Relaxed structures from a DFT study of gaseous InF(NH2); name: amidofluoroindium

They can include metastable forms and fragments. An ion may have rearranged or come apart. Learned potentials proposed many of the starting structures.

The neutral form of InF(NH2) (1 F, 2 H, 1 In and 1 N atoms, doublet), relaxed in ωB97X-D3(BJ):
5
pbc="F F F"
In 1.077 -0.323 -0.662
F 0.151 -1.283 -2.115
N -0.256 0.644 0.575
H -1.093 0.085 0.715
H 0.121 0.877 1.486

The cation of InF(NH2) (1 F, 2 H, 1 In and 1 N atoms, charge +1, singlet), relaxed in ωB97X-D3(BJ):
5
pbc="F F F"
In 0.128 -0.5 -0.819
F 0.373 -1.453 -2.393
N -0.159 0.692 0.683
H -0.987 0.476 1.231
H 0.646 0.785 1.297

The anion of InF(NH2) (1 F, 2 H, 1 In and 1 N atoms, charge -1, singlet), relaxed in ωB97X-D3(BJ):
5
pbc="F F F"
In 1.22 -0.242 -0.906
F -0.353 -1.25 -1.853
N -0.095 0.552 0.582
H -1.007 0.117 0.676
H 0.234 0.823 1.502
